Relaxed structures from a DFT study of these cases:
- the etch step (*Ge)(*Si)SiF2 + F2(g) → (*Si)SiF3 + *GeF (F2 breaking the Si-Ge back bond; once the site has reacted with 1 F2; Ge in place of one of the site's Si neighbours) on Si(100)-(2×1), with one F on each dimer atom
- the etch step F2(g) → F (on a further Si) + F (on its neighbour Ge and a further Si), with the surface's Ge-Si parted (the first reaction of F2 near the Si-Ge back bond of (*Ge)(*Si)SiF2; once the site has reacted with 1 F2; Ge in place of one of the site's Si neighbours) on Si(100)-(2×1), with one F on each dimer atom

They can include metastable forms and reference structures, such as a clean host or a free molecule. Learned potentials proposed many of the starting structures, and made any amorphous part.

A slab (F10GeH16Si55), relaxed in r2SCAN+rVV10 with the first 32 atoms held:
82
Lattice="10.8715 0 0 0 10.8715 0 0 0 22.5" pbc="T T F"
H 0.806 0.806 6.004
H 6.24 0.804 6
H 1.912 1.912 6.004
H 7.35 1.914 6
H 3.523 3.523 6.004
H 8.957 3.522 6
H 4.63 4.63 6.004
H 10.068 4.632 6
H 0.804 6.24 6
H 6.241 6.241 6.004
H 1.914 7.35 6
H 7.348 7.348 6.004
H 3.522 8.957 6
H 8.959 8.959 6.004
H 4.632 10.068 6
H 10.066 10.066 6.004
Si 0 0 6.927
Si 5.436 0 6.927
Si 2.718 2.718 6.927
Si 8.154 2.718 6.927
Si 0 5.436 6.927
Si 5.436 5.436 6.927
Si 2.718 8.154 6.927
Si 8.154 8.154 6.927
Si 4.077 1.359 8.286
Si 9.513 1.359 8.286
Si 1.359 4.077 8.286
Si 6.795 4.077 8.286
Si 4.077 6.795 8.286
Si 9.513 6.795 8.286
Si 1.359 9.513 8.286
Si 6.795 9.513 8.286
Si 8.136 0.019 9.646
Si 5.46 2.695 9.644
Si 10.866 2.732 9.641
Si 8.159 5.422 9.64
Si 2.695 5.457 9.644
Si 0.019 8.136 9.645
Si 5.422 8.159 9.64
Si 2.73 10.867 9.64
Si 4.077 4.075 10.926
Si 9.514 9.514 10.939
Si 1.376 1.376 10.962
Si 9.512 4.078 11.032
Si 6.777 6.778 10.961
Si 4.076 9.512 11.028
Si 6.797 1.358 11.075
Si 1.357 6.795 11.072
Si 0.007 0.006 12.267
Si 2.755 2.739 12.294
Si 5.407 5.404 12.297
Si 8.145 8.151 12.264
Si 8.181 2.73 12.439
Si 10.836 5.437 12.432
Si 2.727 8.179 12.432
Si 5.426 10.842 12.433
Si 9.561 1.299 13.732
Si 4.013 1.361 13.716
Si 6.781 4.139 13.724
Si 4.151 6.793 13.718
Si 9.456 6.855 13.727
Si 6.852 9.464 13.727
Si 1.3 9.556 13.728
Ge 1.376 4.021 13.769
Si 7.665 5.95 14.949
Si 5.955 7.672 14.949
Si 10.355 8.665 14.925
Si 8.66 10.361 14.924
Si 2.211 0.468 14.952
Si 0.48 2.165 14.978
Si 5.558 2.585 14.987
Si 2.61 5.613 15.027
F 6.641 1.511 15.477
F 1.518 6.699 15.465
F 4.947 3.182 16.317
F 2.634 0.074 16.445
F 3.19 5.062 16.39
F 8.055 5.546 16.448
F 5.543 8.056 16.447
F 0.095 2.552 16.481
F 10.635 8.382 16.473
F 8.373 10.648 16.47

A slab (F12GeH16Si55), relaxed in r2SCAN+rVV10 with the first 32 atoms held:
84
Lattice="10.8715 0 0 0 10.8715 0 0 0 25" pbc="T T F"
H 0.806 0.806 6.004
H 6.24 0.804 6
H 1.912 1.912 6.004
H 7.35 1.914 6
H 3.523 3.523 6.004
H 8.957 3.522 6
H 4.63 4.63 6.004
H 10.068 4.632 6
H 0.804 6.24 6
H 6.241 6.241 6.004
H 1.914 7.35 6
H 7.348 7.348 6.004
H 3.522 8.957 6
H 8.959 8.959 6.004
H 4.632 10.068 6
H 10.066 10.066 6.004
Si 0 0 6.927
Si 5.436 0 6.927
Si 2.718 2.718 6.927
Si 8.154 2.718 6.927
Si 0 5.436 6.927
Si 5.436 5.436 6.927
Si 2.718 8.154 6.927
Si 8.154 8.154 6.927
Si 4.077 1.359 8.286
Si 9.513 1.359 8.286
Si 1.359 4.077 8.286
Si 6.795 4.077 8.286
Si 4.077 6.795 8.286
Si 9.513 6.795 8.286
Si 1.359 9.513 8.286
Si 6.795 9.513 8.286
Si 2.729 -0.001 9.64
Si 8.136 0.018 9.646
Si 5.458 2.695 9.644
Si 10.866 2.733 9.643
Si 8.163 5.421 9.641
Si 2.694 5.457 9.644
Si 0.018 8.134 9.645
Si 5.423 8.158 9.638
Si 4.072 4.072 10.927
Si 9.513 9.511 10.939
Si 1.376 1.38 10.966
Si 9.516 4.079 11.038
Si 6.782 6.778 10.958
Si 4.076 9.514 11.022
Si 6.799 1.36 11.072
Si 1.353 6.791 11.073
Si 0.006 0.005 12.265
Si 2.749 2.745 12.306
Si 5.41 5.402 12.286
Si 8.148 8.148 12.268
Si 8.181 2.73 12.441
Si 10.839 5.433 12.447
Si 2.724 8.182 12.42
Si 5.428 10.842 12.426
Si 9.564 1.299 13.73
Si 4.013 1.356 13.712
Si 6.773 4.138 13.723
Si 4.156 6.8 13.69
Si 9.453 6.85 13.74
Si 6.855 9.471 13.724
Si 1.297 9.551 13.724
Ge 1.379 4.026 13.802
Si 2.217 0.458 14.947
Si 7.643 5.957 14.943
Si 5.944 7.683 14.934
Si 10.355 8.664 14.93
Si 8.663 10.363 14.926
Si 0.483 2.149 14.987
Si 5.552 2.581 14.986
Si 2.633 5.637 15.026
F 1.557 6.746 15.444
F 6.641 1.515 15.479
F 4.929 3.169 16.316
F 2.64 0.063 16.44
F 3.258 5.127 16.384
F 5.522 8.059 16.431
F 0.085 2.474 16.5
F 7.985 5.562 16.46
F 10.641 8.383 16.477
F 8.372 10.65 16.471
F 10.333 5.263 17.116
F 0.78 5.042 17.542

A slab (F10GeH16Si55), relaxed in r2SCAN+rVV10 with the first 32 atoms held:
82
Lattice="10.8715 0 0 0 10.8715 0 0 0 27.5" pbc="T T F"
H 0.806 0.806 6.004
H 6.24 0.804 6
H 1.912 1.912 6.004
H 7.35 1.914 6
H 3.523 3.523 6.004
H 8.957 3.522 6
H 4.63 4.63 6.004
H 10.068 4.632 6
H 0.804 6.24 6
H 6.241 6.241 6.004
H 1.914 7.35 6
H 7.348 7.348 6.004
H 3.522 8.957 6
H 8.959 8.959 6.004
H 4.632 10.068 6
H 10.066 10.066 6.004
Si 0 0 6.927
Si 5.436 0 6.927
Si 2.718 2.718 6.927
Si 8.154 2.718 6.927
Si 0 5.436 6.927
Si 5.436 5.436 6.927
Si 2.718 8.154 6.927
Si 8.154 8.154 6.927
Si 4.077 1.359 8.286
Si 9.513 1.359 8.286
Si 1.359 4.077 8.286
Si 6.795 4.077 8.286
Si 4.077 6.795 8.286
Si 9.513 6.795 8.286
Si 1.359 9.513 8.286
Si 6.795 9.513 8.286
Si 8.136 0.019 9.646
Si 5.46 2.695 9.644
Si 10.866 2.732 9.642
Si 8.159 5.422 9.641
Si 2.695 5.457 9.645
Si 0.019 8.136 9.645
Si 5.422 8.158 9.639
Si 2.73 10.867 9.64
Si 4.077 4.075 10.927
Si 9.514 9.514 10.939
Si 1.376 1.377 10.962
Si 9.513 4.078 11.032
Si 6.777 6.778 10.961
Si 4.076 9.512 11.027
Si 6.797 1.358 11.074
Si 1.357 6.795 11.072
Si 0.007 0.007 12.268
Si 2.755 2.739 12.294
Si 5.406 5.404 12.297
Si 8.145 8.151 12.264
Si 8.182 2.73 12.439
Si 10.836 5.437 12.433
Si 2.727 8.179 12.432
Si 5.426 10.841 12.432
Si 9.561 1.3 13.732
Si 4.013 1.36 13.715
Si 6.781 4.139 13.724
Si 4.151 6.793 13.718
Si 9.456 6.855 13.727
Si 6.852 9.465 13.728
Si 1.3 9.556 13.728
Ge 1.376 4.021 13.77
Si 7.665 5.95 14.95
Si 5.955 7.673 14.949
Si 10.354 8.666 14.925
Si 8.66 10.362 14.924
Si 2.212 0.468 14.952
Si 0.481 2.165 14.979
Si 5.556 2.586 14.986
Si 2.61 5.615 15.028
F 6.638 1.514 15.483
F 1.515 6.701 15.459
F 4.938 3.187 16.313
F 2.634 0.075 16.445
F 3.185 5.07 16.395
F 8.054 5.546 16.448
F 5.543 8.056 16.447
F 0.096 2.551 16.482
F 10.634 8.383 16.473
F 8.373 10.649 16.47

A slab (F12GeH16Si55), relaxed in r2SCAN+rVV10 with the first 32 atoms held:
84
Lattice="10.8715 0 0 0 10.8715 0 0 0 27.5" pbc="T T F"
H 0.806 0.806 6.004
H 6.24 0.804 6
H 1.912 1.912 6.004
H 7.35 1.914 6
H 3.523 3.523 6.004
H 8.957 3.522 6
H 4.63 4.63 6.004
H 10.068 4.632 6
H 0.804 6.24 6
H 6.241 6.241 6.004
H 1.914 7.35 6
H 7.348 7.348 6.004
H 3.522 8.957 6
H 8.959 8.959 6.004
H 4.632 10.068 6
H 10.066 10.066 6.004
Si 0 0 6.927
Si 5.436 0 6.927
Si 2.718 2.718 6.927
Si 8.154 2.718 6.927
Si 0 5.436 6.927
Si 5.436 5.436 6.927
Si 2.718 8.154 6.927
Si 8.154 8.154 6.927
Si 4.077 1.359 8.286
Si 9.513 1.359 8.286
Si 1.359 4.077 8.286
Si 6.795 4.077 8.286
Si 4.077 6.795 8.286
Si 9.513 6.795 8.286
Si 1.359 9.513 8.286
Si 6.795 9.513 8.286
Si 2.729 -0.001 9.64
Si 8.136 0.018 9.646
Si 5.458 2.695 9.644
Si 10.866 2.733 9.643
Si 8.163 5.421 9.641
Si 2.693 5.457 9.644
Si 0.018 8.134 9.645
Si 5.423 8.158 9.638
Si 4.072 4.072 10.927
Si 9.513 9.511 10.939
Si 1.375 1.38 10.966
Si 9.516 4.079 11.038
Si 6.782 6.778 10.958
Si 4.076 9.514 11.022
Si 6.799 1.36 11.072
Si 1.353 6.791 11.073
Si 0.006 0.005 12.265
Si 2.749 2.746 12.306
Si 5.41 5.401 12.285
Si 8.148 8.148 12.268
Si 8.181 2.73 12.44
Si 10.839 5.433 12.448
Si 2.724 8.182 12.42
Si 5.428 10.842 12.425
Si 9.564 1.299 13.73
Si 4.014 1.356 13.711
Si 6.774 4.138 13.722
Si 4.157 6.8 13.69
Si 9.453 6.85 13.741
Si 6.855 9.472 13.724
Si 1.297 9.551 13.723
Ge 1.379 4.026 13.803
Si 2.217 0.458 14.947
Si 7.642 5.957 14.943
Si 5.945 7.683 14.933
Si 10.355 8.665 14.93
Si 8.663 10.364 14.926
Si 0.484 2.149 14.987
Si 5.551 2.582 14.985
Si 2.633 5.64 15.026
F 1.557 6.752 15.436
F 6.638 1.518 15.484
F 4.923 3.177 16.31
F 2.64 0.063 16.439
F 3.254 5.134 16.388
F 5.523 8.058 16.431
F 0.087 2.469 16.501
F 7.978 5.562 16.46
F 10.642 8.386 16.478
F 8.371 10.651 16.471
F 10.324 5.259 17.11
F 0.775 5.042 17.527

A slab (F12GeH16Si55), relaxed in r2SCAN+rVV10 with the first 32 atoms held:
84
Lattice="10.8715 0 0 0 10.8715 0 0 0 27.5" pbc="T T F"
H 0.806 0.806 6.004
H 6.24 0.804 6
H 1.912 1.912 6.004
H 7.35 1.914 6
H 3.523 3.523 6.004
H 8.957 3.522 6
H 4.63 4.63 6.004
H 10.068 4.632 6
H 0.804 6.24 6
H 6.241 6.241 6.004
H 1.914 7.35 6
H 7.348 7.348 6.004
H 3.522 8.957 6
H 8.959 8.959 6.004
H 4.632 10.068 6
H 10.066 10.066 6.004
Si 0 0 6.927
Si 5.436 0 6.927
Si 2.718 2.718 6.927
Si 8.154 2.718 6.927
Si 0 5.436 6.927
Si 5.436 5.436 6.927
Si 2.718 8.154 6.927
Si 8.154 8.154 6.927
Si 4.077 1.359 8.286
Si 9.513 1.359 8.286
Si 1.359 4.077 8.286
Si 6.795 4.077 8.286
Si 4.077 6.795 8.286
Si 9.513 6.795 8.286
Si 1.359 9.513 8.286
Si 6.795 9.513 8.286
Si 2.729 -0.001 9.64
Si 8.136 0.018 9.646
Si 5.458 2.695 9.644
Si 10.866 2.733 9.643
Si 8.163 5.421 9.641
Si 2.694 5.457 9.644
Si 0.018 8.134 9.645
Si 5.423 8.158 9.638
Si 4.072 4.072 10.927
Si 9.513 9.511 10.939
Si 1.376 1.38 10.966
Si 9.516 4.079 11.038
Si 6.782 6.778 10.957
Si 4.076 9.515 11.021
Si 6.799 1.36 11.072
Si 1.353 6.791 11.073
Si 0.006 0.004 12.265
Si 2.749 2.746 12.306
Si 5.41 5.401 12.285
Si 8.148 8.148 12.268
Si 8.181 2.73 12.441
Si 10.839 5.433 12.448
Si 2.724 8.183 12.42
Si 5.428 10.842 12.426
Si 9.564 1.299 13.729
Si 4.013 1.356 13.711
Si 6.773 4.138 13.723
Si 4.156 6.8 13.689
Si 9.453 6.85 13.739
Si 6.855 9.471 13.724
Si 1.297 9.551 13.724
Ge 1.379 4.026 13.804
Si 2.217 0.457 14.947
Si 7.642 5.957 14.943
Si 5.944 7.683 14.933
Si 10.355 8.664 14.93
Si 8.663 10.363 14.926
Si 0.483 2.149 14.987
Si 5.551 2.58 14.986
Si 2.634 5.639 15.026
F 1.559 6.748 15.443
F 6.64 1.515 15.479
F 4.928 3.169 16.315
F 2.64 0.062 16.439
F 3.26 5.13 16.385
F 5.521 8.059 16.431
F 0.083 2.47 16.501
F 7.984 5.563 16.46
F 10.641 8.383 16.477
F 8.372 10.651 16.471
F 10.334 5.258 17.112
F 0.783 5.036 17.531

A slab (F12GeH16Si55), relaxed in r2SCAN+rVV10 with the first 32 atoms held:
84
Lattice="10.8715 0 0 0 10.8715 0 0 0 25" pbc="T T F"
H 0.806 0.806 6.004
H 6.24 0.804 6
H 1.912 1.912 6.004
H 7.35 1.914 6
H 3.523 3.523 6.004
H 8.957 3.522 6
H 4.63 4.63 6.004
H 10.068 4.632 6
H 0.804 6.24 6
H 6.241 6.241 6.004
H 1.914 7.35 6
H 7.348 7.348 6.004
H 3.522 8.957 6
H 8.959 8.959 6.004
H 4.632 10.068 6
H 10.066 10.066 6.004
Si 0 0 6.927
Si 5.436 0 6.927
Si 2.718 2.718 6.927
Si 8.154 2.718 6.927
Si 0 5.436 6.927
Si 5.436 5.436 6.927
Si 2.718 8.154 6.927
Si 8.154 8.154 6.927
Si 4.077 1.359 8.286
Si 9.513 1.359 8.286
Si 1.359 4.077 8.286
Si 6.795 4.077 8.286
Si 4.077 6.795 8.286
Si 9.513 6.795 8.286
Si 1.359 9.513 8.286
Si 6.795 9.513 8.286
Si 8.133 0.022 9.648
Si 5.459 2.704 9.645
Si 10.858 2.736 9.638
Si 2.697 5.457 9.644
Si 0.022 8.137 9.645
Si 5.425 8.155 9.645
Si 2.74 10.846 9.615
Si 8.152 5.428 9.663
Si 1.344 1.314 10.902
Si 4.065 4.069 10.933
Si 9.501 9.5 10.934
Si 6.737 6.76 10.998
Si 4.095 9.533 11.024
Si 6.804 1.377 11.076
Si 9.537 4.094 11.057
Si 1.39 6.824 11.072
Si 2.743 2.637 12.198
Si 8.138 8.144 12.263
Si 10.863 10.862 12.266
Si 5.341 5.399 12.363
Si 2.75 8.222 12.434
Si 5.436 10.868 12.441
Si 8.175 2.756 12.451
Si 0.004 5.491 12.452
Ge 1.324 3.864 13.642
Si 9.559 1.31 13.721
Si 4.001 1.373 13.719
Si 6.765 4.149 13.749
Si 9.461 6.872 13.738
Si 6.891 9.51 13.716
Si 1.304 9.571 13.734
Si 4.154 6.882 13.769
F 2.739 4.459 14.642
Si 7.67 5.968 14.949
Si 6.014 7.734 14.928
Si 10.365 8.676 14.935
Si 8.681 10.387 14.932
Si 2.219 0.465 14.976
Si 0.465 2.122 15.008
Si 5.473 2.661 15.018
F 1.24 6.25 15.427
F 6.508 1.593 15.613
Si 2.799 6.534 15.636
F 2.748 8.052 16.135
F 4.789 3.352 16.265
F 5.634 8.089 16.442
F 2.657 0.098 16.466
F 0.07 2.575 16.485
F 8.047 5.575 16.453
F 10.672 8.361 16.471
F 8.37 10.701 16.467
F 3.34 5.714 16.857

A slab (F12GeH16Si55), relaxed in r2SCAN+rVV10 with the first 32 atoms held:
84
Lattice="10.8715 0 0 0 10.8715 0 0 0 25" pbc="T T F"
H 0.806 0.806 6.004
H 6.24 0.804 6
H 1.912 1.912 6.004
H 7.35 1.914 6
H 3.523 3.523 6.004
H 8.957 3.522 6
H 4.63 4.63 6.004
H 10.068 4.632 6
H 0.804 6.24 6
H 6.241 6.241 6.004
H 1.914 7.35 6
H 7.348 7.348 6.004
H 3.522 8.957 6
H 8.959 8.959 6.004
H 4.632 10.068 6
H 10.066 10.066 6.004
Si 0 0 6.927
Si 5.436 0 6.927
Si 2.718 2.718 6.927
Si 8.154 2.718 6.927
Si 0 5.436 6.927
Si 5.436 5.436 6.927
Si 2.718 8.154 6.927
Si 8.154 8.154 6.927
Si 4.077 1.359 8.286
Si 9.513 1.359 8.286
Si 1.359 4.077 8.286
Si 6.795 4.077 8.286
Si 4.077 6.795 8.286
Si 9.513 6.795 8.286
Si 1.359 9.513 8.286
Si 6.795 9.513 8.286
Si 8.132 0.026 9.649
Si 5.46 2.701 9.648
Si 10.87 2.725 9.639
Si 8.135 5.429 9.623
Si 2.702 5.453 9.646
Si 0.026 8.138 9.637
Si 5.422 8.156 9.646
Si 2.74 10.859 9.653
Si 4.102 4.098 10.944
Si 9.529 9.522 10.923
Si 1.398 1.392 10.976
Si 9.45 4.044 10.982
Si 6.774 6.774 10.972
Si 6.786 1.362 11.084
Si 1.363 6.796 11.061
Si 4.077 9.49 11.056
Si 8.156 8.166 12.237
Si 0.033 0 12.259
Si 2.794 2.766 12.326
Si 5.424 5.41 12.35
Si 10.734 5.461 12.312
Si 5.419 10.853 12.447
Si 8.164 2.727 12.467
Si 2.738 8.136 12.471
Ge 1.147 3.964 13.612
Si 9.576 1.273 13.72
Si 9.443 6.849 13.693
Si 6.905 9.5 13.697
Si 1.33 9.556 13.722
Si 4.033 1.382 13.774
Si 6.783 4.14 13.797
Si 4.186 6.803 13.782
F 1.701 5.449 14.637
Si 6.011 7.742 14.92
Si 10.413 8.609 14.897
Si 8.723 10.32 14.925
Si 2.219 0.47 14.973
Si 0.463 2.138 15.001
Si 7.672 5.987 14.97
Si 5.651 2.501 15.068
F 6.801 1.384 15.222
F 3.252 3.944 15.523
Si 3.446 5.545 15.623
F 4.903 5.491 16.332
F 5.599 8.22 16.391
F 10.797 8.198 16.393
F 2.617 0.07 16.468
F 0.075 2.58 16.483
F 8.112 5.617 16.46
F 8.438 10.608 16.471
F 5.303 2.801 16.576
F 2.589 6.217 16.758
